Relaxed point defects in AlZn15Ta16Ir16Os16 (I-43m)

Each is one defect in a periodic cell, named by the atoms that it adds and removes. Nearby atoms may have rearranged, and its site needn't be the most stable one. Unless it was free, the lattice is the bulk crystal's, which may come from another functional.

One interstitial H atom (AlHIr16Os16Ta16Zn15), relaxed in r2SCAN with the lattice free:
65
Lattice="6.1683 6.2726 -6.169 6.1498 6.272 6.1498 6.1504 -6.2732 6.1505" pbc="T T T"
Ir 7.698 7.605 -4.632
Zn 6.144 3.138 -3.07
Ta 9.258 3.134 -3.072
Ta 6.16 6.209 -3.055
Zn 9.249 6.203 -3.081
Os 7.701 7.82 -1.57
Ir 10.749 7.839 -1.581
Os 1.533 1.53 -1.502
Ir 10.819 1.549 -1.511
Ir 4.605 1.569 -1.528
Os 7.703 1.592 -1.523
Ir 7.703 4.672 -1.521
Os 10.803 4.695 -1.527
Zn 6.156 -0.002 -0.002
Ta 9.212 -0.001 -0.005
Zn 3.075 3.125 0.001
Ta 6.137 3.134 0.017
Zn 9.27 3.128 0.014
Ta 12.361 3.157 0.031
Zn 6.159 6.271 -0.005
Ta 9.238 6.269 -0.009
Zn 12.305 6.333 -0.025
Ta 12.299 9.385 -0.031
Al 12.312 12.49 -0.018
Os 7.696 -1.574 1.537
Os 4.591 1.547 1.54
Os 10.81 1.529 1.522
Ir 7.694 1.57 1.538
H 13.857 3.164 1.527
Os 7.698 4.698 1.534
Ir 10.796 4.73 1.532
Os 13.855 4.873 1.525
Ir 7.699 7.843 1.532
Os 10.747 7.863 1.527
Ir 13.857 7.904 1.527
Os 13.838 10.918 1.508
Ir 10.762 10.963 1.516
Ta 15.351 3.138 3.021
Zn 6.176 -3.144 3.109
Ta 9.213 -3.139 3.092
Ta 6.153 -0.003 3.077
Zn 9.236 -0.003 3.069
Zn 6.124 3.141 3.059
Ta 9.253 3.134 3.052
Zn 12.312 3.124 3.064
Ta 6.156 6.272 3.051
Zn 9.23 6.27 3.074
Ta 12.308 6.334 3.069
Zn 15.404 6.335 3.074
Os 10.747 -1.577 4.63
Ir 7.694 -1.543 4.635
Os 7.689 1.59 4.586
Ir 10.783 1.569 4.593
Ir 7.678 4.691 4.601
Os 10.791 4.696 4.585
Ir 13.849 4.729 4.578
Os 16.919 4.721 4.589
Ta 9.231 0.062 6.147
Zn 9.242 3.137 6.133
Ta 12.329 3.133 6.126
Zn 15.37 3.14 6.113
Ta 9.256 6.208 6.149
Ir 10.739 -1.544 7.688
Os 10.789 1.591 7.692
Ir 10.791 4.671 7.692
